Relaxed surfaces of ScZn3CuPt9Ni2 (Pmmm)

Miller indices refer to the conventional cell with roughly a = 5.6 Å, b = 5.6 Å, c = 7.3 Å. A slab's termination, or an adsorbate's site, needn't be the most stable one. Unless it was free, the lattice is the bulk crystal's, which may come from another functional.

A (101) slab (6 Cu, 12 Ni, 54 Pt, 6 Sc and 18 Zn atoms), relaxed in r2SCAN with the first 32 atoms held:
96
Lattice="5.5609 0 0 0 18.4853 0 0 0 26.1183" pbc="T T F"
Pt 1.39 7.397 11.894
Pt 4.171 7.397 11.894
Pt 1.39 16.64 11.894
Pt 4.171 16.64 11.894
Zn 0 0.411 11.971
Ni 2.78 0.411 11.971
Pt 1.39 2.668 12.048
Pt 4.171 2.668 12.048
Cu 0 5.033 11.971
Zn 2.78 5.033 11.971
Zn 0 9.654 11.971
Ni 2.78 9.654 11.971
Pt 1.39 11.911 12.048
Pt 4.171 11.911 12.048
Cu 0 14.275 11.971
Zn 2.78 14.275 11.971
Ni 0 2.089 14.193
Zn 2.78 2.089 14.193
Pt 1.39 4.311 14.224
Pt 4.171 4.311 14.224
Sc 0 6.71 14.193
Pt 2.78 6.71 14.193
Pt 1.39 9.109 14.163
Pt 4.171 9.109 14.163
Ni 0 11.332 14.193
Zn 2.78 11.332 14.193
Pt 1.39 13.554 14.224
Pt 4.171 13.554 14.224
Sc 0 15.953 14.193
Pt 2.78 15.953 14.193
Pt 1.39 18.352 14.163
Pt 4.171 18.352 14.163
Cu 0 1.619 7.534
Pt 1.379 3.994 7.485
Pt 4.182 3.994 7.485
Zn 0 6.28 7.481
Cu 0 10.862 7.534
Pt 1.379 13.237 7.485
Pt 4.182 13.237 7.485
Zn 0 15.523 7.481
Zn 2.78 1.681 7.602
Ni 2.78 6.299 7.589
Pt 1.381 8.528 7.627
Pt 4.18 8.528 7.627
Zn 2.78 10.924 7.602
Ni 2.78 15.542 7.589
Pt 1.381 17.771 7.627
Pt 4.18 17.771 7.627
Sc 0 3.365 9.717
Pt 1.38 5.767 9.737
Pt 4.181 5.767 9.737
Zn 2.78 7.997 9.733
Sc 0 12.607 9.717
Pt 1.38 15.01 9.737
Pt 4.181 15.01 9.737
Zn 2.78 17.24 9.733
Pt 1.389 0.977 9.809
Pt 4.172 0.977 9.809
Pt 2.78 3.377 9.769
Ni 0 7.981 9.751
Pt 1.389 10.22 9.809
Pt 4.172 10.22 9.809
Pt 2.78 12.62 9.769
Ni 0 17.223 9.751
Pt 1.38 1.479 16.348
Pt 4.181 1.479 16.348
Pt 1.38 10.722 16.348
Pt 4.181 10.722 16.348
Zn 0 3.751 16.374
Ni 2.78 3.759 16.379
Cu 0 8.406 16.415
Zn 2.78 8.386 16.37
Zn 0 12.993 16.374
Ni 2.78 13.002 16.379
Cu 0 17.649 16.415
Zn 2.78 17.629 16.37
Pt 1.395 6 16.48
Pt 4.165 6 16.48
Pt 1.395 15.243 16.48
Pt 4.165 15.243 16.48
Pt 1.412 3.33 18.507
Pt 4.149 3.33 18.507
Pt 1.412 12.573 18.507
Pt 4.149 12.573 18.507
Pt 2.78 0.865 18.637
Ni 0 5.521 18.556
Pt 1.408 7.758 18.557
Pt 4.153 7.758 18.557
Pt 2.78 10.108 18.637
Ni 0 14.764 18.556
Pt 1.408 17.001 18.557
Pt 4.153 17.001 18.557
Sc 0 0.915 18.727
Sc 0 10.158 18.727
Zn 2.78 5.525 18.822
Zn 2.78 14.767 18.822

A (011) slab (6 Cu, 12 Ni, 54 Pt, 6 Sc and 18 Zn atoms), relaxed in r2SCAN with the first 32 atoms held:
96
Lattice="5.5687 0 0 0 18.4759 0 0 0 26.1084" pbc="T T F"
Pt 1.421 0.163 11.891
Pt 4.148 0.163 11.891
Sc 0 2.543 11.944
Cu 2.784 2.543 11.944
Ni 0 7.162 11.944
Zn 2.784 7.162 11.944
Pt 1.421 9.401 11.891
Pt 4.148 9.401 11.891
Sc 0 11.781 11.944
Cu 2.784 11.781 11.944
Ni 0 16.4 11.944
Zn 2.784 16.4 11.944
Pt 1.421 4.923 11.998
Pt 4.148 4.923 11.998
Pt 1.421 14.161 11.998
Pt 4.148 14.161 11.998
Pt 1.421 7.727 14.111
Pt 4.148 7.727 14.111
Pt 1.421 16.965 14.111
Pt 4.148 16.965 14.111
Pt 0 0.869 14.164
Zn 2.784 0.869 14.164
Pt 1.421 3.25 14.218
Pt 4.148 3.25 14.218
Zn 0 5.488 14.164
Ni 2.784 5.488 14.164
Pt 0 10.107 14.164
Zn 2.784 10.107 14.164
Pt 1.421 12.488 14.218
Pt 4.148 12.488 14.218
Zn 0 14.726 14.164
Ni 2.784 14.726 14.164
Zn 2.784 1.327 7.305
Zn 2.784 10.565 7.305
Ni 0 1.34 7.535
Pt 1.456 3.604 7.513
Pt 4.113 3.604 7.513
Sc 0 5.948 7.462
Ni 0 10.578 7.535
Pt 1.456 12.842 7.513
Pt 4.113 12.842 7.513
Sc 0 15.186 7.462
Cu 2.784 5.93 7.615
Pt 1.419 8.358 7.622
Pt 4.15 8.358 7.622
Cu 2.784 15.168 7.615
Pt 1.419 17.596 7.622
Pt 4.15 17.596 7.622
Pt 1.428 1.824 9.674
Pt 4.141 1.824 9.674
Pt 0 4.219 9.72
Zn 0 8.846 9.75
Pt 1.428 11.062 9.674
Pt 4.141 11.062 9.674
Pt 0 13.457 9.72
Zn 0 18.084 9.75
Zn 2.784 4.205 9.776
Pt 1.406 6.594 9.785
Pt 4.163 6.594 9.785
Ni 2.784 8.834 9.755
Zn 2.784 13.443 9.776
Pt 1.406 15.832 9.785
Pt 4.163 15.832 9.785
Ni 2.784 18.072 9.755
Pt 1.42 6.097 16.31
Pt 4.149 6.097 16.31
Pt 1.42 15.335 16.31
Pt 4.149 15.335 16.31
Pt 1.411 1.591 16.41
Pt 4.158 1.591 16.41
Ni 0 3.826 16.381
Zn 2.784 3.846 16.389
Sc 0 8.433 16.426
Cu 2.784 8.456 16.368
Pt 1.411 10.829 16.41
Pt 4.158 10.829 16.41
Ni 0 13.064 16.381
Zn 2.784 13.084 16.389
Sc 0 17.671 16.426
Cu 2.784 17.694 16.368
Ni 2.784 2.162 18.48
Pt 1.39 4.365 18.496
Pt 4.179 4.365 18.496
Ni 2.784 11.4 18.48
Pt 1.39 13.603 18.496
Pt 4.179 13.603 18.496
Zn 0 2.138 18.638
Pt 0 6.766 18.633
Zn 2.784 6.78 18.551
Pt 1.422 9.124 18.604
Pt 4.147 9.124 18.604
Zn 0 11.376 18.638
Pt 0 16.004 18.633
Zn 2.784 16.018 18.551
Pt 1.422 18.362 18.604
Pt 4.147 18.362 18.604

A (201) slab (4 Cu, 8 Ni, 36 Pt, 4 Sc and 12 Zn atoms, net moment 0.2 μB), relaxed in r2SCAN with the first 24 atoms held:
64
Lattice="5.5609 0 0 0 15.7694 0 0 0 25.3737" pbc="T T F"
Pt 1.39 5.24 11.295
Pt 4.171 5.24 11.295
Pt 1.39 13.145 11.349
Pt 4.171 13.145 11.349
Zn 0 7.384 12.004
Ni 2.78 7.384 12.004
Ni 0 15.268 12.004
Zn 2.78 15.268 12.004
Pt 1.39 1.623 12.66
Pt 4.171 1.623 12.66
Pt 1.39 9.528 12.714
Pt 4.171 9.528 12.714
Sc 0 3.933 13.307
Pt 2.78 3.933 13.307
Cu 0 11.818 13.307
Zn 2.78 11.818 13.307
Pt 1.39 14.108 13.9
Pt 4.171 14.108 13.9
Pt 1.39 6.243 13.953
Pt 4.171 6.243 13.953
Zn 0 0.482 14.609
Ni 2.78 0.482 14.609
Ni 0 8.367 14.609
Zn 2.78 8.367 14.609
Pt 1.399 15.414 7.61
Pt 4.162 15.414 7.61
Sc 0 1.949 8.013
Pt 2.78 1.966 8.076
Cu 0 9.848 8.257
Zn 2.78 9.872 8.321
Pt 1.394 12.042 8.698
Pt 4.167 12.042 8.698
Pt 1.412 4.163 8.831
Pt 4.149 4.163 8.831
Zn 2.78 6.38 9.198
Ni 0 6.309 9.421
Zn 0 14.155 9.353
Ni 2.78 14.211 9.426
Pt 1.396 8.407 9.992
Pt 4.165 8.407 9.992
Pt 1.375 0.661 10.132
Pt 4.186 0.661 10.132
Cu 0 2.922 10.702
Zn 2.78 2.925 10.742
Sc 0 10.805 10.683
Pt 2.78 10.804 10.742
Pt 1.379 10.528 15.2
Pt 4.182 10.528 15.2
Pt 1.407 2.717 15.379
Pt 4.154 2.717 15.379
Cu 0 4.908 15.938
Zn 2.78 4.907 15.893
Sc 0 12.865 16.032
Pt 2.78 12.855 16.001
Pt 1.388 7.133 16.482
Pt 4.173 7.133 16.482
Pt 1.422 15.202 16.51
Pt 4.139 15.202 16.51
Ni 0 1.445 17.018
Ni 2.78 9.197 17.074
Zn 2.78 1.514 17.212
Zn 0 9.157 17.235
Pt 1.388 11.243 17.775
Pt 4.173 11.243 17.775

A (021) slab (4 Cu, 8 Ni, 36 Pt, 4 Sc and 12 Zn atoms, net moment 0.1 μB), relaxed in r2SCAN with the first 24 atoms held:
64
Lattice="5.5687 0 0 0 15.7667 0 0 0 25.3067" pbc="T T F"
Pt 1.421 2.642 11.29
Pt 4.148 2.642 11.29
Pt 1.421 10.525 11.29
Pt 4.148 10.525 11.29
Ni 0 0.509 11.972
Zn 2.784 0.509 11.972
Zn 0 8.393 11.972
Ni 2.784 8.393 11.972
Pt 1.421 6.26 12.653
Pt 4.148 6.26 12.653
Pt 1.421 14.143 12.654
Pt 4.148 14.143 12.654
Pt 0 3.961 13.272
Zn 2.784 3.961 13.272
Sc 0 11.844 13.272
Cu 2.784 11.844 13.272
Pt 1.421 1.661 13.892
Pt 4.148 1.661 13.892
Pt 1.421 9.545 13.891
Pt 4.148 9.545 13.891
Ni 0 7.412 14.573
Zn 2.784 7.412 14.573
Zn 0 15.295 14.573
Ni 2.784 15.295 14.573
Pt 1.415 0.203 7.559
Pt 4.154 0.203 7.559
Sc 0 13.761 8.042
Pt 0 5.915 8.192
Cu 2.784 13.785 8.166
Zn 2.784 5.909 8.289
Pt 1.437 3.685 8.747
Pt 4.131 3.685 8.747
Pt 1.458 11.578 8.738
Pt 4.111 11.578 8.738
Zn 2.784 9.368 9.124
Zn 0 1.573 9.272
Ni 0 9.463 9.345
Ni 2.784 1.517 9.399
Pt 1.425 7.368 10.019
Pt 4.143 7.368 10.019
Pt 1.399 15.145 10.094
Pt 4.17 15.145 10.094
Sc 0 4.982 10.638
Cu 2.784 4.968 10.721
Pt 0 12.83 10.678
Zn 2.784 12.827 10.724
Pt 1.411 5.257 15.202
Pt 4.158 5.257 15.202
Pt 1.441 13.1 15.294
Pt 4.128 13.1 15.294
Zn 2.784 10.86 15.849
Sc 0 2.935 15.949
Pt 0 10.867 15.897
Cu 2.784 2.908 15.993
Pt 1.398 8.562 16.448
Pt 4.171 8.562 16.448
Pt 1.432 0.645 16.468
Pt 4.137 0.645 16.468
Ni 2.784 6.498 17.03
Ni 0 14.37 16.956
Zn 2.784 14.319 17.149
Zn 0 6.534 17.211
Pt 1.412 4.417 17.723
Pt 4.157 4.417 17.723
